Relaxed point defects in Cu2InGaTe4 (I-4)

Each is one defect in a periodic cell, named by the atoms that it adds and removes. Nearby atoms may have rearranged, and its site needn't be the most stable one. Unless it was free, the lattice is the bulk crystal's, which may come from another functional.

Ga in place of one Te atom (Cu12Ga7In6Te23, charge -1), relaxed in r2SCAN+rVV10:
48
Lattice="3.0481 -9.1444 -6.1008 3.0481 9.1444 -6.1008 9.1444 -3.0481 6.1008" pbc="T T T"
Cu 6.174 -3.037 -9.105
Cu 5.927 3.117 -9.037
Te 4.623 -4.47 -7.656
Te 7.792 -1.658 -7.673
Te 4.506 1.595 -7.622
Cu 3.138 -3.072 -6.133
Cu 9.168 -3.1 -6.093
Cu 15.063 -3.014 -6.143
In 6.175 -0.086 -6.075
Cu 3.062 3.064 -6.081
In 5.868 -6.39 -5.819
Te 7.749 -4.555 -4.566
Ga 3.998 -7.769 -4.485
Te 13.881 -4.532 -4.499
Te 4.462 -1.619 -4.488
Te 10.555 -1.625 -4.512
Te 7.786 1.596 -4.515
Te 4.479 4.498 -4.517
Ga 5.847 -8.833 -3.158
Cu 9.16 -6.076 -3.059
Ga 6.172 -3.09 -3.091
Ga 12.213 -3.07 -3.054
Cu 3.115 0.02 -3.017
Cu 9.174 -0.01 -3.048
Ga 6.11 3.019 -3.027
Te 10.696 -10.745 -1.673
Te 7.586 -7.474 -1.581
Te 4.674 -4.751 -1.625
Te 10.787 -4.734 -1.586
Te 7.561 -1.401 -1.579
Te 10.78 1.405 -1.589
Te 7.584 4.712 -1.605
Te 1.471 -1.298 -1.512
Te 4.662 1.432 -1.539
In 9.136 -9.129 0.007
Cu 6.134 -6.107 -0.003
In 3.098 -3.032 0.016
In 9.199 -3.04 -0.016
Cu 6.084 -0.036 -0.005
In 9.138 3.034 0.015
Te 10.818 -7.502 1.574
Te 7.502 -4.614 1.563
Te 4.621 -1.36 1.611
Te 10.835 -1.449 1.606
Te 7.482 1.425 1.581
Cu 6.057 -3.016 2.969
Ga 9.164 -6.021 3.084
Ga 9.211 0.083 3.07

Ga in place of one Te atom (Cu12Ga7In6Te23, charge +1), relaxed in r2SCAN+rVV10:
48
Lattice="3.0481 -9.1444 -6.1008 3.0481 9.1444 -6.1008 9.1444 -3.0481 6.1008" pbc="T T T"
Cu 6.177 -3.137 -8.983
Cu 5.887 3.231 -9.042
Te 7.811 -1.455 -7.899
Te 4.49 1.634 -7.667
Te 4.698 -4.663 -7.432
Cu 9.118 -2.983 -6.203
Cu 3.19 -3.091 -6.139
In 6.185 -0.047 -6.123
Cu 3.047 3.078 -6.093
In 6.107 6.094 -6.072
In 6.106 -6.577 -5.553
Te 7.782 -4.473 -4.572
Te 10.524 -1.6 -4.551
Ga 3.398 -7.704 -4.51
Te 4.49 -1.593 -4.522
Te 7.762 1.612 -4.519
Te 4.449 4.485 -4.498
Te 13.857 -4.618 -4.417
Ga 6.146 -8.755 -3.434
Cu 9.217 -6.028 -3.097
Ga 12.171 -3.056 -3.074
Ga 6.165 -3.038 -3.075
Cu 9.174 0.021 -3.082
Cu 3.141 0.012 -3.02
Ga 6.078 3.013 -3.017
Te 10.723 -10.759 -1.639
Te 7.595 -7.393 -1.632
Te 4.664 -4.704 -1.627
Te 10.838 -4.745 -1.575
Te 7.636 -1.409 -1.598
Te 1.486 -1.345 -1.561
Te 10.754 1.403 -1.597
Te 7.546 4.727 -1.622
Te 4.698 1.359 -1.494
Cu 11.933 5.92 -0.1
In 9.093 -9.117 -0.042
Cu 6.099 -6.101 -0.022
In 9.235 -3.059 -0.008
Cu 6.212 -0.04 -0.005
In 9.108 3.044 -0.029
Te 10.77 -7.465 1.519
Te 7.492 -4.619 1.54
Te 4.744 -1.422 1.538
Te 10.878 -1.468 1.607
Te 7.556 1.42 1.627
Cu 6.091 -3.058 3.009
Ga 9.115 -6.036 3.075
Ga 9.294 0.053 3.101

Ga in place of one Te atom (Cu12Ga7In6Te23, charge -2, atomic moments summing to 0.5 μB), relaxed in r2SCAN+rVV10:
48
Lattice="3.0481 -9.1444 -6.1008 3.0481 9.1444 -6.1008 9.1444 -3.0481 6.1008" pbc="T T T"
Cu 6.16 -3.037 -9.116
Cu 6.018 3.056 -9.111
Te 4.605 -4.474 -7.66
Te 7.781 -1.655 -7.684
Te 4.497 1.64 -7.613
Cu 3.123 -3.081 -6.122
Cu 9.162 -3.083 -6.093
Cu 15.17 -3.013 -6.116
In 6.158 -0.073 -6.105
Cu 3.045 3.072 -6.067
In 5.829 -6.402 -5.789
Te 7.75 -4.55 -4.566
Ga 3.984 -7.736 -4.456
Te 13.884 -4.512 -4.512
Te 4.465 -1.617 -4.493
Te 10.567 -1.617 -4.515
Te 7.789 1.593 -4.527
Te 4.491 4.511 -4.523
Ga 5.84 -8.859 -3.257
Ga 6.167 -3.098 -3.084
Cu 9.147 -6.077 -3.044
Ga 12.228 -3.053 -3.039
Cu 3.109 0.018 -3.017
Cu 9.18 -0.004 -3.048
Ga 6.111 3.016 -3.034
Te 10.716 -10.783 -1.623
Te 7.564 -7.496 -1.596
Te 4.659 -4.735 -1.616
Te 10.786 -4.726 -1.582
Te 7.561 -1.394 -1.585
Te 10.77 1.418 -1.583
Te 7.579 4.703 -1.592
Te 1.468 -1.327 -1.532
Te 4.65 1.448 -1.543
In 9.15 -9.111 -0.003
Cu 6.133 -6.101 -0.021
In 3.124 -3.014 0.007
In 9.185 -3.039 -0.01
Cu 6.073 -0.029 -0.017
In 9.132 3.036 0.047
Te 10.819 -7.515 1.598
Te 7.487 -4.617 1.565
Te 4.655 -1.382 1.622
Te 10.815 -1.445 1.616
Te 7.466 1.417 1.592
Cu 6.071 -3.019 3.007
Ga 9.174 -6.032 3.056
Ga 9.18 0.061 3.098

Ga in place of one Te atom (Cu12Ga7In6Te23, atomic moments summing to 0.6 μB), relaxed in r2SCAN+rVV10:
48
Lattice="3.0481 -9.1444 -6.1008 3.0481 9.1444 -6.1008 9.1444 -3.0481 6.1008" pbc="T T T"
Cu 6.192 -3.034 -9.128
Ga 8.891 0.122 -9.146
Cu 5.974 3.112 -9.079
Te 4.561 -4.416 -7.716
Te 4.547 1.593 -7.655
Te 7.765 -1.732 -7.589
Cu 3.089 -3.059 -6.142
Cu 15.13 -2.995 -6.142
In 12.146 0.006 -6.094
Cu 3.095 3.059 -6.1
Cu 9.188 -3.164 -6.038
In 6.162 -0.077 -6.043
In 5.784 -6.284 -5.948
Te 7.69 -4.598 -4.555
Te 13.932 -4.481 -4.484
Te 4.427 -1.619 -4.498
Te 10.536 -1.638 -4.494
Te 7.777 1.608 -4.499
Te 4.49 4.5 -4.521
Ga 4.154 -7.796 -4.43
Cu 9.141 -6.09 -3.061
Ga 6.143 -3.077 -3.088
Ga 12.211 -3.068 -3.046
Cu 3.113 0.034 -3.027
Cu 9.163 -0.001 -3.043
Ga 6.106 3.035 -3.008
Te 10.725 -10.728 -1.643
Te 7.544 -7.494 -1.607
Te 4.671 -4.744 -1.616
Te 10.749 -4.723 -1.597
Te 7.53 -1.379 -1.586
Te 10.8 1.391 -1.597
Te 7.606 4.713 -1.59
Te 1.495 -1.31 -1.526
Te 4.623 1.449 -1.523
Cu 6.131 -6.109 -0.002
In 3.111 -3.03 0.028
In 9.176 -3.015 -0.023
Cu 6.067 -0.006 -0.003
In 9.198 3.052 0.004
Te 10.811 -7.521 1.553
Te 7.505 -4.615 1.558
Te 4.643 -1.357 1.627
Te 10.841 -1.443 1.583
Te 7.494 1.466 1.552
Cu 6.088 -3.016 2.997
Ga 9.193 0.078 3.021
Ga 9.168 -6.027 3.077

Ga in place of one Te atom (Cu12Ga7In6Te23, charge +1), relaxed in HSE06:
48
Lattice="3.0481 -9.1444 -6.1008 3.0481 9.1444 -6.1008 9.1444 -3.0481 6.1008" pbc="T T T"
Cu 5.829 3.306 -8.975
Cu 6.182 -3.131 -8.94
Te 7.818 -1.352 -7.952
Te 4.481 1.609 -7.669
Te 4.713 -4.729 -7.397
Cu 9.101 -2.948 -6.234
Cu 3.195 -3.1 -6.141
In 6.194 -0.03 -6.134
Cu 3.046 3.083 -6.087
In 6.102 6.087 -6.066
In 6.173 -6.588 -5.571
Te 7.777 -4.468 -4.58
Te 10.536 -1.594 -4.557
Ga 3.244 -7.735 -4.498
Te 4.534 -1.602 -4.54
Te 7.74 1.621 -4.519
Te 4.468 4.49 -4.481
Te 13.82 -4.622 -4.397
Ga 6.212 -8.72 -3.471
Cu 9.257 -6.004 -3.095
Ga 6.173 -3.045 -3.082
Ga 12.151 -3.048 -3.074
Cu 9.165 0.02 -3.077
Cu 3.162 0.001 -3.034
Ga 6.089 3.028 -3.018
Ga 12.163 3.091 -3.035
Te 10.715 -10.738 -1.622
Te 7.62 -7.39 -1.648
Te 4.67 -4.668 -1.615
Te 10.843 -4.706 -1.553
Te 1.5 -1.399 -1.589
Te 7.643 -1.45 -1.597
Te 10.746 1.428 -1.589
Te 7.543 4.703 -1.604
Te 4.717 1.375 -1.507
Cu 11.87 5.814 -0.178
In 9.078 -9.112 -0.047
Cu 6.103 -6.098 -0.019
In 9.228 -3.056 0.005
Cu 6.226 -0.039 -0.006
In 9.102 3.034 -0.023
Te 10.743 -7.469 1.506
Te 7.519 -4.624 1.55
Te 4.732 -1.428 1.529
Te 10.857 -1.473 1.613
Te 7.601 1.405 1.649
Cu 6.089 -3.064 3.014
Ga 9.309 0.03 3.125

Ga in place of one Te atom (Cu12Ga7In6Te23, atomic moments summing to 0.6 μB), loosely relaxed in HSE06:
48
Lattice="3.0481 -9.1444 -6.1008 3.0481 9.1444 -6.1008 9.1444 -3.0481 6.1008" pbc="T T T"
Cu 6.192 -3.036 -9.128
Ga 8.935 0.073 -9.094
Cu 5.949 3.139 -9.084
Te 4.538 -4.422 -7.727
Te 4.563 1.562 -7.669
Te 7.749 -1.724 -7.565
Cu 15.119 -3.004 -6.164
Cu 3.075 -3.039 -6.143
In 12.155 0.005 -6.093
Cu 3.095 3.049 -6.108
In 5.815 -6.235 -6.001
Cu 9.188 -3.164 -6.026
In 6.157 -0.068 -6.034
Te 7.663 -4.597 -4.549
Te 13.902 -4.475 -4.484
Te 4.452 -1.62 -4.495
Te 10.57 -1.629 -4.495
Te 7.748 1.607 -4.49
Te 4.507 4.491 -4.52
Ga 4.267 -7.817 -4.44
Cu 9.134 -6.103 -3.062
Ga 6.143 -3.071 -3.091
Ga 12.207 -3.066 -3.048
Cu 3.117 0.037 -3.025
Cu 9.167 0 -3.037
Ga 6.105 3.041 -3.008
Te 10.716 -10.7 -1.647
Te 7.549 -7.526 -1.589
Te 4.668 -4.715 -1.625
Te 10.731 -4.688 -1.602
Te 7.537 -1.41 -1.585
Te 10.798 1.424 -1.591
Te 7.603 4.687 -1.585
Te 1.503 -1.347 -1.53
Te 4.623 1.474 -1.524
Cu 6.119 -6.109 0.001
In 3.102 -3.045 0.026
In 9.167 -3.019 -0.01
Cu 6.071 -0.007 -0.006
In 9.201 3.058 0.004
Te 10.772 -7.503 1.545
Te 7.52 1.464 1.545
Te 7.527 -4.624 1.57
Te 4.615 -1.365 1.621
Te 10.812 -1.439 1.585
Cu 6.078 -3.018 2.995
Ga 9.182 0.073 3.015
Ga 9.167 -6.027 3.081

Ga in place of one Te atom (Cu12Ga7In6Te23, charge -1), loosely relaxed in HSE06:
48
Lattice="3.0481 -9.1444 -6.1008 3.0481 9.1444 -6.1008 9.1444 -3.0481 6.1008" pbc="T T T"
Cu 6.18 -3.035 -9.109
Cu 5.909 3.109 -9.056
Te 4.624 -4.489 -7.663
Te 7.778 -1.636 -7.656
Te 4.518 1.557 -7.614
Cu 15.044 -3.015 -6.163
Cu 3.132 -3.069 -6.14
Cu 9.171 -3.097 -6.093
In 6.177 -0.085 -6.069
Cu 3.06 3.057 -6.088
In 5.896 -6.362 -5.848
Te 7.732 -4.544 -4.561
Ga 4.059 -7.795 -4.491
Te 13.849 -4.523 -4.493
Te 4.486 -1.629 -4.487
Te 10.588 -1.628 -4.515
Te 7.759 1.606 -4.511
Te 4.504 4.491 -4.524
Ga 5.877 -8.866 -3.123
Cu 9.16 -6.079 -3.059
Ga 6.176 -3.09 -3.087
Cu 9.177 -0.01 -3.053
Ga 12.21 -3.069 -3.046
Cu 3.12 0.022 -3.019
Ga 6.107 3.027 -3.025
Te 10.671 -10.715 -1.678
Te 7.597 -7.499 -1.567
Te 4.655 -4.725 -1.639
Te 10.769 -4.7 -1.577
Te 7.572 -1.427 -1.577
Te 10.768 1.436 -1.583
Te 7.593 4.681 -1.599
Te 1.486 -1.332 -1.508
Te 4.661 1.459 -1.54
In 9.139 -9.126 0.01
Cu 6.124 -6.101 -0.011
In 3.096 -3.04 0.014
In 9.194 -3.034 -0.009
Cu 6.085 -0.034 -0.009
In 9.139 3.04 0.014
Te 10.784 -7.48 1.577
Te 7.528 -4.626 1.566
Te 4.594 -1.363 1.6
Te 10.804 -1.441 1.609
Te 7.513 1.424 1.576
Cu 6.047 -3.022 2.959
Ga 9.161 -6.018 3.096
Ga 9.205 0.08 3.078

Ga in place of one Te atom (Cu12Ga7In6Te23, charge -2, atomic moments summing to 0.5 μB), relaxed in HSE06:
48
Lattice="3.0481 -9.1444 -6.1008 3.0481 9.1444 -6.1008 9.1444 -3.0481 6.1008" pbc="T T T"
Cu 6.165 -3.035 -9.115
Cu 6.004 3.06 -9.115
Te 4.606 -4.494 -7.665
Te 7.77 -1.625 -7.672
Te 4.507 1.598 -7.607
Cu 3.115 -3.078 -6.129
Cu 9.16 -3.082 -6.096
Cu 15.165 -3.02 -6.13
In 6.159 -0.07 -6.097
Cu 3.042 3.062 -6.076
In 5.843 -6.393 -5.805
Te 7.729 -4.542 -4.561
Ga 4.014 -7.744 -4.454
Te 13.855 -4.504 -4.505
Te 4.493 -1.627 -4.495
Te 10.597 -1.621 -4.52
Te 7.758 1.603 -4.525
Te 4.51 4.502 -4.53
Ga 5.854 -8.872 -3.243
Ga 6.172 -3.097 -3.08
Cu 9.184 -0.002 -3.056
Cu 9.144 -6.079 -3.041
Ga 12.228 -3.05 -3.035
Cu 3.118 0.018 -3.021
Ga 6.105 3.021 -3.033
Te 10.707 -10.75 -1.627
Te 7.575 -7.53 -1.587
Te 4.649 -4.704 -1.619
Te 10.77 -4.688 -1.575
Te 7.576 -1.422 -1.585
Te 10.756 1.45 -1.575
Te 7.587 4.672 -1.589
Te 1.48 -1.363 -1.538
Te 4.65 1.474 -1.543
In 9.152 -9.109 0
Cu 6.129 -6.102 -0.028
In 3.119 -3.016 0.007
In 9.182 -3.035 -0.004
Cu 6.076 -0.031 -0.023
In 9.133 3.04 0.048
Te 10.784 -7.501 1.598
Te 7.518 -4.631 1.567
Te 4.638 -1.383 1.621
Te 10.786 -1.44 1.62
Te 7.49 1.414 1.588
Cu 6.072 -3.023 3.002
Ga 9.172 -6.034 3.066
Ga 9.179 0.065 3.099

Ga in place of one Te atom (Cu12Ga7In6Te23, charge -3), relaxed in HSE06:
48
Lattice="3.0481 -9.1444 -6.1008 3.0481 9.1444 -6.1008 9.1444 -3.0481 6.1008" pbc="T T T"
Cu 6.155 -3.035 -9.132
Cu 6.082 3.071 -9.133
Te 4.592 -4.502 -7.682
Te 7.766 -1.614 -7.703
Te 4.502 1.636 -7.615
Cu 3.097 -3.085 -6.141
Cu 9.148 -3.066 -6.108
In 6.151 -0.059 -6.137
In 5.744 -6.438 -5.765
Te 7.712 -4.548 -4.591
Te 13.867 -4.484 -4.534
Te 4.497 -1.622 -4.523
Te 10.61 -1.612 -4.541
Te 7.755 1.603 -4.549
Te 4.528 4.516 -4.549
Ga 3.929 -7.736 -4.42
Ga 5.821 -8.875 -3.385
Ga 6.17 -3.104 -3.101
Cu 9.189 0.006 -3.072
Cu 9.119 -6.074 -3.047
Ga 12.246 -3.029 -3.047
Cu 3.123 0.02 -3.036
Ga 6.102 3.015 -3.045
Te 10.757 -10.797 -1.595
Te 7.55 -7.559 -1.626
Te 4.655 -4.683 -1.61
Te 10.772 -4.676 -1.599
Te 1.489 -1.387 -1.575
Te 7.573 -1.416 -1.61
Te 10.744 1.464 -1.585
Te 7.582 4.663 -1.586
Te 4.627 1.499 -1.548
Cu 6.141 -6.11 -0.055
Cu 6.061 -0.028 -0.054
In 9.173 -9.1 -0.045
In 3.163 -2.978 0.005
In 9.169 -3.035 -0.021
Cu 0.056 0.007 -0.022
Cu 12.172 0.028 0.023
In 9.125 3.039 0.075
Te 7.507 -4.632 1.549
Te 10.788 -7.525 1.599
Te 4.689 -1.387 1.65
Te 10.776 -1.439 1.611
Te 7.467 1.399 1.587
Ga 9.185 -6.044 3.025
Cu 6.105 -3.031 3.041
Ga 9.156 0.049 3.102

One interstitial Te atom (Cu12Ga6In6Te25, charge -2), loosely relaxed in r2SCAN+rVV10:
49
Lattice="3.0481 -9.1444 -6.1008 3.0481 9.1444 -6.1008 9.1444 -3.0481 6.1008" pbc="T T T"
Cu 6.135 3.006 -9.148
Ga 9.173 -0.093 -9.023
Cu 6.376 -3.464 -8.751
Te 4.501 1.628 -7.721
Te 7.687 -1.704 -7.568
Te 4.737 -4.723 -7.205
In 6.03 -0.02 -6.064
Cu 9.203 2.955 -6.114
In 6.033 5.981 -6.107
Cu 3.163 -3.135 -6.003
Cu 9.184 -3.088 -6.038
In 12.349 -0.46 -5.988
In 6.378 -6.304 -5.73
Te 13.296 -3.228 -5.331
Te 7.709 1.609 -4.521
Te 4.425 4.359 -4.519
Te 4.488 -7.832 -4.411
Te 4.424 -1.603 -4.425
Te 10.2 -1.45 -4.364
Te 7.912 -4.503 -4.318
Te 13.362 -6.112 -3.902
Ga 12.017 -2.925 -3.099
Cu 2.934 0.018 -3.09
Ga 12.167 2.945 -3.107
Ga 6.113 -3.077 -3.03
Ga 6.108 3.057 -3.041
Cu 9.18 -6.24 -2.885
Cu 8.877 0.075 -2.904
Te 4.573 1.371 -1.662
Te 7.562 4.8 -1.673
Te 4.682 -4.777 -1.573
Te 10.889 -4.819 -1.575
Te 1.441 -1.488 -1.634
Te 10.696 1.341 -1.63
Te 7.456 -1.465 -1.46
Te 7.649 -7.696 -1.43
Cu 0.269 0.34 -0.35
Cu 5.79 -0.175 -0.075
Cu 12.183 -0.056 -0.086
In 8.916 2.928 -0.148
In 9.226 -3.146 -0.047
Te 7.095 1.401 1.365
Te 10.785 -1.431 1.501
Te 10.8 -7.648 1.562
Te 7.507 -4.693 1.559
Te 4.593 -1.589 1.617
Ga 9.334 0.563 2.708
Cu 6.27 -2.955 3.022
Te 7.971 -1.323 4.105

One interstitial Te atom (Cu12Ga6In6Te25), loosely relaxed in r2SCAN+rVV10:
49
Lattice="3.0481 -9.1444 -6.1008 3.0481 9.1444 -6.1008 9.1444 -3.0481 6.1008" pbc="T T T"
Cu 6.164 -3.116 -9.142
Te 7.71 -1.64 -7.725
Te 4.504 1.654 -7.74
Te 4.554 -4.456 -7.648
Cu 9.177 -3.031 -6.179
In 6.151 -6.161 -6.117
In 6.121 0.035 -6.132
Cu 3.078 3.01 -6.122
Cu 3.088 9.009 -5.992
Te 9.843 -6.883 -4.91
Te 4.449 -1.681 -4.665
Te 7.704 -4.417 -4.585
Te 10.557 -1.62 -4.556
Te 4.466 4.498 -4.579
Te 4.472 -7.726 -4.526
Te 13.846 -4.603 -4.459
Te 7.78 1.61 -4.529
Ga 6.004 -3.082 -3.155
Ga 6.148 -9.148 -3.08
Cu 3.083 -6.122 -3.072
Ga 12.194 -3.077 -3.073
Cu 9.166 -0.018 -3.091
Ga 12.197 3.003 -3.065
Ga 6.117 3.082 -3.102
Cu 3.176 -0.343 -2.989
Cu 8.924 -5.848 -2.804
Te 7.478 -1.468 -1.775
Te 4.593 1.367 -1.763
Te 7.557 4.872 -1.789
Te 4.661 -4.73 -1.605
Te 10.716 -4.64 -1.551
Te 10.725 1.394 -1.585
Te 10.806 -10.936 -1.469
Te 7.537 -7.517 -1.529
Te 1.458 -1.481 -1.538
Cu 6.085 0.047 -0.18
Cu 12.122 -6.15 -0.08
In 9.086 3.212 -0.123
In 9.209 -9.167 -0.002
Cu 6.11 -6.069 0.012
In 3.145 -3.045 0.035
In 9.163 -2.901 0.045
Te 8.531 0.073 1.1
Te 7.552 -4.634 1.548
Te 4.805 -1.359 1.521
Te 10.834 -7.569 1.584
Te 11.175 -1.699 1.659
Cu 6.218 -2.957 2.938
Ga 9.544 -0.366 3.363

One interstitial Te atom (Cu12Ga6In6Te25, charge +2), loosely relaxed in r2SCAN+rVV10:
49
Lattice="3.0481 -9.1444 -6.1008 3.0481 9.1444 -6.1008 9.1444 -3.0481 6.1008" pbc="T T T"
Cu 6.106 -3.127 -9.098
Cu 5.652 3.51 -8.858
Ga 9.37 -0.264 -8.817
Te 4.499 -4.473 -7.634
Te 7.675 -1.773 -7.577
Te 4.52 1.62 -7.604
In 6.27 -6.053 -6.17
Cu 3.116 -2.962 -6.129
In 12.136 0.006 -6.059
Cu 3.111 3.09 -6.089
In 6.082 6.128 -6.073
Cu 9.148 -3.122 -6.011
In 6.188 0.022 -6.029
Te 2.813 -6.966 -5.016
Te 5.154 -8.348 -4.838
Te 13.914 -4.585 -4.498
Te 4.49 -1.585 -4.513
Te 10.549 -1.644 -4.491
Te 7.865 1.607 -4.495
Te 4.479 4.496 -4.486
Te 7.787 -4.546 -4.414
Ga 12.277 -3.052 -3.087
Cu 3.126 0.035 -3.081
Ga 6.169 3.029 -3.088
Cu 9.06 5.925 -3.084
Cu 9.226 -6.132 -3.014
Ga 6.117 -3.034 -3.039
Cu 9.183 -0.032 -3.032
Ga 12.007 3.13 -2.995
Te 1.477 -1.406 -1.71
Te 7.577 -7.449 -1.558
Te 4.631 -4.68 -1.586
Te 10.811 -4.686 -1.618
Te 7.576 -1.396 -1.575
Te 4.757 1.368 -1.638
Te 10.742 1.365 -1.555
Te 7.534 4.657 -1.516
Cu 12.133 5.964 -0.147
Cu 6.081 -6.084 -0.03
In 9.235 -3.018 -0.03
Cu 6.153 -0.008 -0.004
In 9.154 3.003 0.044
Te 10.635 -7.237 1.527
Te 7.48 -4.587 1.508
Te 4.815 -1.488 1.608
Te 10.881 -1.439 1.576
Te 7.507 1.409 1.615
Ga 9.204 -0.015 3.024
Te 7.6 -1.711 4.375

One interstitial Te atom (Cu12Ga6In6Te25, charge -1, atomic moments summing to 0.6 μB), loosely relaxed in r2SCAN+rVV10:
49
Lattice="3.0481 -9.1444 -6.1008 3.0481 9.1444 -6.1008 9.1444 -3.0481 6.1008" pbc="T T T"
Ga 9.157 -0.079 -9.071
Cu 6.392 -3.497 -8.751
Te 4.535 1.664 -7.694
Te 7.712 -1.711 -7.604
Te 4.684 -4.699 -7.228
Cu 9.222 -3.083 -6.082
In 12.236 -0.077 -6.107
In 6.066 -0.036 -6.084
Cu 9.144 3.035 -6.092
In 5.981 5.995 -6.071
Cu 3.133 -3.085 -6.021
In 6.401 -6.287 -5.807
Te 13.374 -3.581 -5.252
Te 10.356 -1.439 -4.502
Te 7.745 1.582 -4.537
Te 4.43 4.305 -4.496
Te 4.506 -7.748 -4.411
Te 7.883 -4.443 -4.382
Te 4.424 -1.58 -4.449
Te 13.401 -6.106 -3.905
Ga 12.105 -2.853 -3.11
Cu 2.947 0.007 -3.075
Ga 6.129 2.999 -3.05
Ga 12.151 3.002 -3.068
Cu 3.079 -6.091 -3.045
Cu 9.183 -6.128 -2.959
Ga 6.098 -3.047 -3.04
Cu 8.991 0.035 -2.991
Te 10.88 -10.565 -1.8
Te 10.919 -4.771 -1.636
Te 4.649 -4.71 -1.566
Te 1.43 -1.444 -1.598
Te 4.614 1.32 -1.646
Te 10.747 1.291 -1.638
Te 7.567 4.697 -1.636
Te 7.551 -7.518 -1.539
Te 7.532 -1.46 -1.523
Cu 0.243 0.308 -0.223
In 8.877 2.731 -0.152
In 9.235 -3.164 -0.065
Cu 5.851 -0.24 -0.083
Cu 12.161 -0.108 -0.029
Te 7.07 1.334 1.451
Te 10.804 -7.566 1.591
Te 7.497 -4.662 1.57
Te 4.597 -1.607 1.627
Te 10.729 -1.462 1.558
Ga 9.234 0.427 2.84
Cu 6.197 -3.016 3.076

One interstitial Te atom (Cu12Ga6In6Te25, charge +1, atomic moments summing to 0.7 μB), loosely relaxed in r2SCAN+rVV10:
49
Lattice="3.0481 -9.1444 -6.1008 3.0481 9.1444 -6.1008 9.1444 -3.0481 6.1008" pbc="T T T"
Cu 6.141 -2.943 -9.256
Cu 5.781 3.324 -8.852
Ga 9.454 -0.402 -8.779
Te 4.434 -4.242 -7.877
Te 4.419 1.638 -7.59
Te 7.655 -1.787 -7.545
In 6.063 -5.859 -6.305
Cu 3.147 -9.001 -6.129
In 6.097 0.013 -6.053
Cu 9.089 3 -6.129
Cu 9.13 -3.15 -5.983
In 12.183 -0.029 -6.042
Te 5.56 -8.838 -4.978
Te 3.723 -6.769 -4.857
Te 13.903 -4.369 -4.554
Te 7.704 -4.585 -4.451
Te 4.405 -1.614 -4.53
Te 10.505 -1.62 -4.484
Te 7.765 1.595 -4.494
Te 4.454 4.529 -4.523
Ga 6.065 -3.053 -3.066
Cu 3.059 0.019 -3.066
Ga 6.11 3.062 -3.064
Cu 9.144 -6.162 -3.032
Ga 12.185 -3.042 -3.041
Cu 9.132 -0.009 -3.032
Ga 12.049 3.075 -3.044
Cu 9.263 5.846 -2.939
Te 1.415 -1.415 -1.674
Te 10.706 -10.799 -1.646
Te 4.628 -4.683 -1.558
Te 10.69 -4.687 -1.607
Te 7.502 -1.38 -1.606
Te 4.641 1.44 -1.607
Te 10.703 1.386 -1.56
Te 7.559 -7.521 -1.54
Te 7.532 4.673 -1.512
Cu 12.156 -6.061 -0.049
In 3.068 -2.999 0.032
In 9.134 -2.996 -0.012
Cu 6.068 -0.011 -0.004
Cu 12.157 0.049 0.048
In 9.182 3.073 0.068
Te 7.469 -4.687 1.495
Te 10.682 -7.403 1.58
Te 10.789 -1.432 1.603
Te 7.459 1.449 1.555
Te 4.985 -1.681 1.662
Ga 9.123 0.04 3.016

One interstitial Te atom (Cu12Ga6In6Te25, charge +2), relaxed in HSE06:
49
Lattice="3.0481 -9.1444 -6.1008 3.0481 9.1444 -6.1008 9.1444 -3.0481 6.1008" pbc="T T T"
Cu 6.12 -3.134 -9.109
Ga 9.334 -0.262 -8.844
Cu 5.65 3.512 -8.844
Te 4.508 -4.494 -7.635
Te 7.667 -1.745 -7.574
Te 4.529 1.594 -7.609
In 6.312 -6.021 -6.201
Cu 3.11 -2.972 -6.135
In 12.067 0.027 -6.054
Cu 3.097 3.076 -6.09
In 6.096 6.113 -6.052
Cu 9.154 -3.121 -6.023
In 6.181 0.023 -6.023
Te 2.788 -6.985 -5.068
Te 5.156 -8.309 -4.906
Te 13.883 -4.588 -4.485
Te 10.571 -1.656 -4.478
Te 4.508 -1.596 -4.518
Te 7.841 1.603 -4.498
Te 4.509 4.477 -4.491
Te 7.775 -4.532 -4.41
Ga 12.282 -3.056 -3.073
Cu 3.132 0.028 -3.084
Ga 6.186 3.032 -3.082
Cu 9.079 5.946 -3.071
Cu 9.238 -6.134 -3.022
Ga 6.11 -3.033 -3.038
Cu 9.184 -0.034 -3.028
Ga 12.025 3.13 -2.981
Te 10.662 -10.794 -1.662
Te 1.513 -1.438 -1.684
Te 7.552 -7.464 -1.583
Te 4.633 -4.654 -1.577
Te 10.798 -4.661 -1.608
Te 7.57 -1.421 -1.576
Te 4.757 1.388 -1.642
Te 10.739 1.39 -1.551
Te 7.552 4.64 -1.518
Cu 12.13 5.92 -0.16
Cu 6.087 -6.072 -0.017
In 9.222 -3.014 -0.028
Cu 6.142 -0.008 -0.003
In 9.155 3.005 0.044
Te 10.618 -7.274 1.514
Te 7.516 -4.582 1.526
Te 4.783 -1.477 1.621
Te 10.847 -1.448 1.581
Te 7.535 1.398 1.612
Ga 9.219 -0.008 3.025
